Relaxed structures from a DFT study of randomly placed Si atoms on Ni sites in NiSi2 (Fm-3m); 2.9 per 100 lattice sites, or 9% of the Ni sites

They can include metastable forms, forms that only their symmetry keeps from distorting, and reference structures, such as a clean host or a free molecule. Many lattices were held, and may come from another functional. Learned potentials proposed many of the starting structures, and made any amorphous part.

A periodic cell (63 Ni and 144 Si atoms), relaxed in PBEsol with the lattice free:
207
Lattice="5.3274 -8.1427 8.1301 -10.8703 -8.1438 -2.5674 8.2482 -8.0513 -10.9235" pbc="T T T"
Si -1.374 -14.778 -12.147
Ni 5.465 -10.802 -10.878
Si -0.018 -16.252 -10.775
Ni 2.659 -13.488 -10.776
Ni 8.12 -8.115 -10.803
Ni -2.737 -13.513 -10.731
Si 4.088 -12.146 -9.503
Si 4.105 -9.496 -9.488
Si 6.787 -9.474 -9.486
Si 1.374 -17.658 -9.378
Si -4.087 -14.894 -9.366
Si 3.958 -14.886 -9.425
Si 1.336 -14.807 -9.367
Si -1.349 -12.173 -9.409
Si 1.316 -12.187 -9.399
Si -1.468 -17.629 -9.302
Si -1.465 -14.886 -9.304
Ni 5.441 -13.533 -8.217
Ni 8.131 -10.869 -8.166
Ni -2.678 -10.805 -8.05
Ni 2.734 -10.836 -8.115
Ni 5.439 -8.147 -8.123
Ni -0.058 -18.966 -8.008
Ni 2.609 -16.238 -8.025
Ni -5.408 -13.509 -8.027
Ni -0.057 -13.534 -8.002
Ni -2.818 -16.258 -7.942
Si 6.885 -14.852 -6.904
Si 3.967 -17.677 -6.793
Si 4.016 -14.81 -6.826
Si 4.086 -12.206 -6.794
Si 6.794 -12.2 -6.82
Si 9.523 -12.184 -6.825
Si 1.417 -9.463 -6.77
Si 4.106 -9.498 -6.787
Si 6.783 -9.503 -6.782
Si -1.286 -9.441 -6.763
Si 4.131 -6.745 -6.796
Si 4.125 -20.193 -6.714
Si -1.406 -17.617 -6.652
Si 1.284 -17.6 -6.671
Si -1.399 -14.897 -6.656
Si 1.289 -14.901 -6.67
Si -4.028 -12.163 -6.693
Si -1.358 -12.16 -6.683
Si 1.36 -12.175 -6.75
Si -6.724 -12.137 -6.669
Si -3.992 -9.422 -6.719
Si 1.197 -20.315 -6.588
Si -4.094 -14.862 -6.632
Ni 8.177 -13.527 -5.463
Ni 2.809 -8.113 -5.453
Si 5.417 -16.248 -5.445
Ni 2.695 -13.518 -5.4
Ni 5.438 -10.87 -5.441
Ni 0.046 -10.794 -5.409
Ni -2.596 -8.055 -5.425
Ni 2.63 -18.986 -5.326
Ni -0.057 -16.26 -5.307
Ni -2.705 -13.51 -5.3
Ni -5.333 -10.8 -5.338
Si 6.709 -20.265 -4.064
Si 9.49 -17.556 -4.12
Si 9.464 -14.913 -4.085
Si 4.088 -12.188 -4.064
Si 6.788 -12.199 -4.086
Si 9.464 -12.175 -4.086
Si 1.397 -12.147 -4.054
Si 1.461 -9.471 -4.103
Si 4.118 -9.479 -4.08
Si 6.743 -9.48 -4.065
Si -3.966 -9.408 -4.052
Si -1.268 -9.425 -4.066
Si -4.051 -6.787 -4.111
Si -1.166 -6.73 -4.13
Si 1.492 -6.716 -4.119
Si 4.116 -6.718 -4.099
Si 1.453 -3.976 -4.09
Si 1.263 -20.321 -3.962
Si 3.991 -20.334 -3.993
Si 6.764 -17.681 -3.998
Si -1.406 -17.606 -3.967
Si 1.302 -17.611 -3.977
Si 3.97 -17.64 -3.965
Si -4.076 -14.861 -3.965
Si -1.359 -14.873 -3.979
Si 1.35 -14.892 -4.033
Si 3.997 -14.865 -3.98
Si 12.123 -14.874 -4.004
Si 6.831 -14.832 -4.04
Si -6.746 -12.137 -3.96
Si -4.025 -12.133 -3.965
Si -1.311 -12.128 -4.031
Si -6.718 -9.557 -3.912
Si -9.562 -9.502 -3.809
Ni 0.189 -8.09 -2.791
Ni 8.116 -16.278 -2.701
Ni 10.732 -13.562 -2.672
Ni 0.051 -13.498 -2.718
Ni 5.428 -13.526 -2.679
Ni 2.775 -10.818 -2.707
Ni 8.105 -10.825 -2.727
Ni -2.63 -10.741 -2.685
Ni -5.357 -8.088 -2.703
Ni 5.416 -8.081 -2.721
Si -2.672 -5.351 -2.711
Ni 2.788 -5.334 -2.75
Ni -0.066 -18.951 -2.619
Ni 5.338 -18.993 -2.637
Ni -2.727 -16.224 -2.63
Ni 2.653 -16.242 -2.627
Ni -5.407 -13.485 -2.615
Ni -8.148 -10.877 -2.564
Si -1.31 -14.853 -1.363
Si 6.766 -14.903 -1.351
Si 1.408 -12.162 -1.358
Si 6.772 -12.169 -1.354
Si 9.436 -12.175 -1.362
Si -1.281 -12.13 -1.369
Si -4.106 -9.513 -1.356
Si -1.175 -9.437 -1.416
Si 1.453 -9.445 -1.367
Si 4.096 -9.435 -1.365
Si 6.78 -9.44 -1.384
Si -1.186 -6.821 -1.393
Si 1.449 -6.697 -1.395
Si 4.11 -6.7 -1.382
Si 1.399 -4.044 -1.371
Si 1.277 -20.296 -1.254
Si -1.375 -17.569 -1.276
Si 1.321 -17.602 -1.299
Si 4.011 -17.614 -1.296
Si 6.732 -17.621 -1.348
Si -4.063 -14.86 -1.297
Si 4.058 -14.883 -1.326
Si 9.431 -14.919 -1.344
Si 12.1 -14.907 -1.329
Si 1.365 -14.842 -1.317
Si 4.1 -12.159 -1.34
Si -4.026 -12.101 -1.333
Si -6.728 -9.466 -1.34
Si -6.81 -6.797 -1.328
Si -4.192 -6.69 -1.252
Si -1.283 -3.962 -1.29
Si -6.802 -12.203 -1.23
Si -9.64 -9.644 -1.206
Si -4.235 -4.065 -1.216
Ni -2.632 -13.462 -0.079
Ni 5.408 -16.254 0.003
Ni 0.032 -16.196 0.01
Ni 2.74 -13.497 0.023
Ni 8.111 -13.537 -0.008
Ni -5.441 -10.811 0.046
Ni 0.089 -10.806 -0.017
Ni 5.443 -10.775 -0.014
Ni 2.776 -8.041 -0.037
Ni 0.044 -5.389 -0.013
Si -2.716 -8.14 0.07
Si 4.091 -14.861 1.342
Si 6.78 -14.896 1.329
Si -4.018 -14.771 1.298
Si -1.322 -14.822 1.307
Si -4.037 -12.173 1.305
Si 9.458 -12.155 1.314
Si -1.34 -12.136 1.349
Si 4.096 -12.128 1.34
Si 6.801 -12.135 1.318
Si 1.423 -9.42 1.31
Si 4.088 -9.417 1.332
Si 6.794 -9.414 1.318
Si 1.39 -6.761 1.333
Si 4.103 -6.69 1.323
Si -1.289 -17.586 1.37
Si 1.368 -14.837 1.368
Si 1.381 -12.15 1.371
Si -6.886 -12.105 1.418
Si -1.304 -9.578 1.414
Si -1.292 -6.705 1.393
Si -1.436 -4.123 1.372
Si 1.353 -4.065 1.374
Si -4.223 -9.49 1.529
Ni -0.03 -13.486 2.717
Ni 5.488 -13.495 2.65
Ni -2.775 -10.875 2.749
Ni 8.14 -10.777 2.661
Ni 2.737 -10.748 2.682
Ni 0.05 -8.126 2.67
Ni 5.432 -8.058 2.664
Ni 2.692 -5.418 2.711
Si -2.751 -16.241 2.819
Si -5.552 -13.534 2.844
Si 1.277 -12.057 4.019
Si 4.121 -12.115 3.974
Si -1.342 -9.515 4.014
Si 6.708 -9.498 4.001
Si 3.966 -6.845 4.034
Si -1.466 -12.216 4.128
Si 1.307 -9.495 4.091
Si 4.051 -9.421 4.07
Si 1.324 -6.767 4.078
Si -1.361 -14.784 4.169
Si -4.287 -15.013 4.333
Ni 5.381 -10.792 5.425
Ni -2.863 -13.572 5.507
Ni -0.119 -10.862 5.47
Ni 2.627 -8.149 5.457
Si 3.921 -9.533 6.823

A periodic cell (63 Ni and 144 Si atoms), relaxed in PBEsol with the lattice free:
207
Lattice="8.0858 8.105 -5.4387 -10.8684 8.2244 -2.6721 -0.0832 8.1941 13.6036" pbc="T T T"
Si -1.379 15.017 -6.827
Si -4.229 15.057 -6.75
Ni 8.033 8.121 -5.406
Ni -0.013 10.81 -5.388
Si -2.737 13.569 -5.446
Si -4.011 9.519 -4.114
Si 4.02 6.751 -4.049
Si -1.365 9.478 -4.043
Si 1.326 9.472 -4.039
Si 3.973 9.519 -4.033
Si 6.695 9.502 -4.043
Si -1.344 12.136 -4.012
Si -6.9 12.204 -4.042
Si -4.111 12.156 -3.982
Si 1.28 12.234 -4.026
Si 3.978 12.222 -4.021
Si 1.258 14.974 -4.017
Si -4.147 15.092 -4.041
Si -1.441 15.041 -3.942
Ni -0.03 8.143 -2.672
Si -5.464 8.186 -2.664
Ni 5.312 8.191 -2.691
Ni -2.711 10.826 -2.66
Ni 2.608 10.874 -2.674
Ni -0.097 13.6 -2.679
Ni 2.654 5.447 -2.629
Ni -8.284 10.956 -2.629
Si -5.549 13.654 -2.603
Ni -2.817 16.4 -2.614
Si -1.395 4.096 -1.311
Si 1.264 4.098 -1.291
Si -4.027 6.765 -1.281
Si -1.394 6.81 -1.318
Si 1.288 6.805 -1.297
Si 3.926 6.898 -1.331
Si -1.381 9.498 -1.312
Si 1.261 9.538 -1.315
Si 3.964 9.535 -1.327
Si 6.683 9.514 -1.317
Si -9.591 9.595 -1.256
Si -4.076 12.171 -1.282
Si -1.422 12.24 -1.317
Si 1.262 12.236 -1.339
Si 3.982 12.215 -1.335
Si 1.275 14.949 -1.337
Si -1.438 14.981 -1.329
Si -1.441 17.726 -1.301
Si -4.181 17.751 -1.296
Si -4.042 4.17 -1.247
Si -6.886 6.821 -1.22
Si -6.92 9.621 -1.237
Si -4.084 9.581 -1.218
Si -6.956 12.244 -1.187
Si -4.12 15.075 -1.231
Ni -0.079 10.904 0.039
Ni 5.33 10.864 0.025
Ni -2.782 13.61 0.01
Ni 2.632 13.573 -0.007
Ni -0.063 16.328 -0.014
Ni -2.8 19.1 0.017
Ni -2.734 2.758 0.078
Ni -5.456 5.505 0.099
Ni -0.071 5.465 0.057
Ni -8.233 8.245 0.112
Ni -2.73 8.173 0.068
Ni 2.582 8.222 0.059
Ni -5.501 10.93 0.102
Ni -5.529 16.399 0.081
Si 3.985 14.943 1.341
Si -1.397 14.958 1.337
Si 1.282 14.951 1.331
Si -1.425 17.707 1.321
Si 1.268 17.693 1.342
Si -1.401 4.106 1.419
Si 1.263 4.096 1.401
Si -4.105 6.848 1.432
Si -1.41 6.82 1.406
Si 1.261 6.819 1.41
Si -4.122 9.543 1.401
Si -1.414 9.542 1.398
Si 3.984 9.536 1.394
Si -9.558 9.625 1.445
Si 1.26 9.56 1.398
Si 1.289 12.244 1.369
Si 3.988 12.241 1.359
Si 6.683 12.222 1.373
Si -6.864 12.306 1.418
Si -4.133 12.279 1.405
Si -1.433 12.261 1.366
Si -6.866 15.008 1.416
Si -4.142 14.984 1.361
Si -4.123 17.731 1.363
Si -1.473 20.443 1.392
Si 3.893 6.871 1.451
Si -6.848 9.58 1.452
Si -9.585 12.317 1.461
Ni -2.723 16.319 2.642
Ni -0.07 8.189 2.75
Ni -2.77 10.906 2.725
Ni 2.641 10.905 2.728
Ni -5.483 13.636 2.738
Ni -0.057 13.601 2.696
Ni 5.337 13.601 2.702
Ni 2.63 16.295 2.65
Ni -0.116 19.059 2.678
Ni -0.055 2.742 2.772
Ni 2.588 5.444 2.779
Ni -2.751 5.464 2.766
Ni -5.464 8.208 2.774
Ni -8.195 10.973 2.789
Ni -2.834 21.782 2.762
Si -4.081 17.717 3.946
Si 6.715 12.242 4.028
Si -4.027 14.94 4.015
Si -6.897 14.965 4.032
Si -1.393 14.965 4.044
Si 1.222 17.624 3.98
Si -1.425 17.673 4.05
Si -6.86 17.785 4.007
Si -1.405 4.109 4.112
Si -4.106 6.841 4.096
Si -1.407 6.829 4.107
Si 1.263 6.813 4.096
Si 1.302 9.532 4.072
Si 3.992 9.534 4.057
Si -6.82 9.587 4.089
Si -4.114 9.568 4.099
Si -1.415 9.556 4.077
Si -1.393 12.243 4.062
Si -9.553 12.342 4.117
Si -6.84 12.317 4.126
Si -4.113 12.268 4.071
Si 1.288 12.26 4.059
Si 3.996 12.262 4.059
Si 6.681 14.931 4.093
Si 1.284 14.966 4.052
Si 3.98 14.957 4.053
Si -4.167 20.439 4.111
Si -1.469 20.403 4.069
Ni -2.754 8.206 5.431
Ni 2.638 8.151 5.408
Ni -5.471 10.938 5.425
Ni -0.049 10.891 5.409
Ni 5.391 10.897 5.355
Ni -2.713 13.586 5.407
Ni 2.626 13.628 5.408
Si -5.474 16.342 5.435
Ni -0.079 16.307 5.416
Ni -2.808 19 5.397
Ni -0.071 5.469 5.47
Ni -8.217 13.697 5.476
Ni 5.342 16.27 5.454
Si 2.605 19.023 5.451
Ni -0.146 21.773 5.456
Si 1.249 9.482 6.734
Si 1.21 12.342 6.747
Si 4.041 12.276 6.693
Si -4.214 20.33 6.749
Si 1.283 6.824 6.813
Si -1.41 6.853 6.801
Si -4.109 9.571 6.767
Si -1.403 9.552 6.792
Si -6.834 12.295 6.773
Si -4.107 12.269 6.772
Si -1.397 12.258 6.786
Si -4.04 14.912 6.809
Si 3.964 14.946 6.823
Si 6.671 14.915 6.801
Si -1.413 14.977 6.789
Si 1.27 14.966 6.802
Si -1.419 17.672 6.772
Si -1.411 20.301 6.754
Si -9.599 15.036 6.85
Si -6.945 15.009 6.921
Si 1.213 17.611 6.886
Si 4.007 17.6 6.882
Si -4.118 17.751 6.884
Si 1.193 20.462 6.894
Si -6.932 17.691 6.951
Ni -2.742 10.913 8.118
Ni -5.473 13.637 8.114
Ni -2.75 16.348 8.135
Ni -0.063 8.196 8.175
Si 2.577 10.941 8.188
Ni 5.318 13.566 8.174
Ni -0.108 13.653 8.184
Ni 2.603 16.28 8.22
Ni -5.551 19.063 8.229
Ni -8.33 16.377 8.279
Si -4.071 12.32 9.444
Si -4.06 9.494 9.456
Si -1.434 9.56 9.531
Si -1.451 12.272 9.538
Si -6.899 12.354 9.465
Si -6.906 14.951 9.482
Si -4.094 14.964 9.48
Si -1.439 14.997 9.535
Si 1.182 9.519 9.649
Si 1.16 12.333 9.644
Si 3.987 12.313 9.636
Si -9.644 15.034 9.611
Si 1.234 14.98 9.579
Si -7.017 17.805 9.593
Ni -2.775 13.638 10.896
Ni -0.156 10.921 10.957
Si 1.194 9.546 12.288
Si -1.478 9.569 12.298

A periodic cell (63 Ni and 144 Si atoms), relaxed in PBEsol with the lattice free:
207
Lattice="-2.7701 -13.5016 -0.0919 -10.9665 2.623 -8.2781 5.2855 -2.7407 -13.5718" pbc="T T T"
Ni -8.393 -13.506 -21.813
Si -7.051 -12.163 -20.51
Si -7.025 -9.493 -20.519
Si -7.036 -6.824 -20.508
Si -7.046 -4.134 -20.525
Si -4.294 -1.459 -20.468
Ni -5.757 -13.589 -19.245
Ni -5.685 -2.815 -19.167
Ni -8.333 -10.806 -19.1
Ni -5.68 -8.178 -19.147
Si -4.414 -12.225 -17.897
Si -1.655 -1.496 -17.866
Si -9.683 -12.186 -17.779
Si -7.008 -12.216 -17.809
Si -6.995 -9.505 -17.759
Si -4.305 -9.531 -17.804
Si -4.308 -6.875 -17.8
Si -7.059 -6.845 -17.821
Si -1.588 -6.849 -17.79
Si -7.023 -4.151 -17.805
Si -4.343 -4.199 -17.848
Si -1.629 -4.203 -17.834
Si -4.337 -1.442 -17.809
Si -6.923 -1.434 -17.725
Si -2.957 -13.565 -16.452
Ni -5.696 -5.529 -16.481
Ni -3.017 -2.846 -16.528
Ni -5.65 -10.875 -16.437
Ni -8.39 -8.187 -16.442
Ni -2.928 -8.209 -16.441
Ni -0.216 -5.467 -16.424
Ni -8.26 -2.788 -16.361
Ni -5.574 -0.071 -16.372
Si -9.722 -12.238 -15.116
Si -7.005 -12.238 -15.094
Si -7.045 -9.563 -15.117
Si -4.271 -9.554 -15.086
Si -9.729 -9.543 -15.082
Si -7.03 -6.855 -15.101
Si -4.346 -6.886 -15.15
Si -1.577 -6.858 -15.103
Si -4.348 -4.165 -15.14
Si -1.673 -4.161 -15.14
Si -4.257 -1.451 -15.057
Si -1.713 -1.51 -15.129
Si -4.302 -12.15 -15.01
Si 1.23 -12.105 -14.968
Si -1.543 -9.482 -15.046
Si 1.18 -9.493 -15.012
Si -9.681 -6.86 -15.034
Si 1.173 -6.775 -15.027
Si -6.949 -4.162 -15.047
Si 1.131 -4.206 -15.021
Si -6.936 -1.426 -15.026
Si -1.379 -14.642 -14.852
Si -1.434 -12.139 -14.924
Ni -5.646 -13.597 -13.762
Ni -5.707 -8.232 -13.802
Ni -3.022 -5.532 -13.832
Ni -8.376 -10.907 -13.744
Ni -2.884 -10.857 -13.679
Ni -0.179 -8.12 -13.679
Ni -8.303 -5.503 -13.694
Ni -5.581 -2.796 -13.696
Si -0.149 -2.681 -13.663
Ni -8.313 -0.089 -13.7
Ni 2.581 -10.765 -13.596
Ni 2.563 -5.376 -13.61
Ni -0.022 -13.382 -13.476
Si -4.34 -6.875 -12.477
Si -1.667 -4.187 -12.462
Si -9.721 -12.253 -12.393
Si -6.998 -12.254 -12.397
Si -4.253 -12.247 -12.354
Si -7.011 -9.57 -12.382
Si -4.369 -9.572 -12.431
Si -1.469 -9.554 -12.36
Si -9.676 -9.534 -12.366
Si -6.957 -6.859 -12.374
Si -9.681 -6.847 -12.362
Si -1.592 -6.755 -12.43
Si -6.927 -4.172 -12.36
Si -9.685 -4.146 -12.399
Si -4.241 -4.143 -12.363
Si -9.647 -1.535 -12.435
Si -6.936 -1.446 -12.352
Si 1.197 -9.435 -12.261
Si 1.245 -6.822 -12.347
Si -4.226 -1.458 -12.328
Si -1.379 -14.805 -12.218
Si 1.296 -14.765 -12.167
Si -1.505 -12.115 -12.225
Si 1.286 -12.074 -12.166
Si 3.973 -4.042 -12.18
Si 1.404 -3.925 -12.184
Si -1.517 -1.321 -12.211
Ni -11.051 -5.475 -11.057
Ni -2.853 -13.541 -10.955
Ni -11.028 -10.862 -11.01
Ni -5.65 -10.927 -11.019
Ni -8.3 -8.183 -11.011
Si -2.915 -8.228 -10.96
Ni -5.553 -5.526 -11.021
Ni -8.283 -2.838 -11.041
Ni -2.839 -2.801 -10.972
Ni -5.585 -0.117 -10.97
Ni -0.139 -10.771 -10.865
Ni 2.55 -8.102 -10.887
Si -0.088 -5.387 -10.908
Ni 2.745 -2.641 -10.759
Si -6.996 -12.26 -9.68
Si -12.346 -9.465 -9.668
Si -9.664 -9.511 -9.659
Si -6.928 -6.855 -9.654
Si -9.651 -6.799 -9.693
Si -6.922 -4.166 -9.691
Si -4.196 -4.171 -9.65
Si -9.664 -4.148 -9.677
Si -6.938 -1.471 -9.65
Si -4.221 -12.204 -9.61
Si -1.497 -12.191 -9.561
Si -4.294 -9.645 -9.556
Si -6.94 -9.527 -9.648
Si -4.247 -6.778 -9.554
Si -9.544 -1.469 -9.611
Si -4.19 -1.438 -9.623
Si -1.457 -1.422 -9.568
Si -6.879 1.271 -9.595
Si 1.221 -12.122 -9.516
Si 1.236 -9.463 -9.509
Si -1.438 -6.882 -9.464
Si -1.504 -4.026 -9.497
Si 1.3 -1.326 -9.456
Si -9.581 1.349 -9.505
Si -1.419 -9.498 -9.421
Si 1.321 -6.778 -9.404
Si 1.398 -4.011 -9.427
Ni -8.306 -10.861 -8.314
Ni -5.569 -8.179 -8.264
Ni -10.996 -8.111 -8.323
Ni -8.279 -5.487 -8.337
Ni -10.981 -2.763 -8.302
Ni -5.569 -2.829 -8.339
Ni -8.232 -0.087 -8.252
Ni -0.109 -13.494 -8.183
Ni -2.834 -10.872 -8.181
Ni -2.822 -5.483 -8.236
Ni -0.074 -2.718 -8.166
Ni -2.83 -0.083 -8.237
Ni -0.039 -8.146 -8.077
Si -6.94 -12.215 -6.991
Si -9.642 -9.49 -6.978
Si -6.918 -4.163 -6.964
Si -9.618 -4.13 -6.972
Si -6.899 -1.479 -6.962
Si -4.226 -1.466 -6.975
Si -4.236 -12.234 -6.913
Si -6.938 -9.527 -6.94
Si -4.201 -9.502 -6.868
Si -9.629 -6.797 -6.949
Si -6.924 -6.816 -6.943
Si -4.195 -6.837 -6.889
Si -4.222 -4.146 -6.946
Si -1.452 -4.131 -6.894
Si -9.614 -1.436 -6.933
Si -1.453 -1.385 -6.859
Si -6.914 1.283 -6.926
Si -1.465 -12.171 -6.81
Si -1.459 -9.515 -6.801
Si -1.466 -6.798 -6.826
Si 1.314 -6.783 -6.774
Si 1.29 -4.061 -6.792
Si 1.279 -1.373 -6.785
Ni -5.583 -10.861 -5.565
Ni -8.283 -8.148 -5.606
Ni -5.562 -5.479 -5.569
Ni -8.256 -2.817 -5.603
Ni -2.879 -2.808 -5.635
Ni -5.578 -0.121 -5.628
Ni -2.855 -13.54 -5.522
Ni -2.834 -8.151 -5.507
Ni -0.098 -5.454 -5.516
Ni -0.089 -10.827 -5.423
Si -7.007 -12.273 -4.394
Si -1.537 -1.457 -4.269
Si -4.193 -1.437 -4.291
Si -4.118 -12.093 -4.217
Si -4.182 -9.498 -4.166
Si -6.822 -9.393 -4.237
Si -6.884 -6.828 -4.211
Si -4.155 -6.757 -4.175
Si -1.46 -6.791 -4.155
Si -4.191 -4.131 -4.219
Si -1.492 -4.1 -4.242
Si -1.462 -12.178 -4.11
Si -1.451 -9.451 -4.121
Si 1.38 -1.28 -4.094
Ni -2.797 -10.799 -2.764
Ni -5.463 -8.103 -2.803
Ni -2.787 -5.396 -2.812
Si -0.043 -2.692 -2.728
Si -2.782 0.042 -2.738
Si -1.418 -9.422 -1.402
Si -1.388 -6.71 -1.422
Si -1.461 -4.104 -1.361
Si -4.065 -12.048 -1.288
Si -1.301 -1.208 -1.213
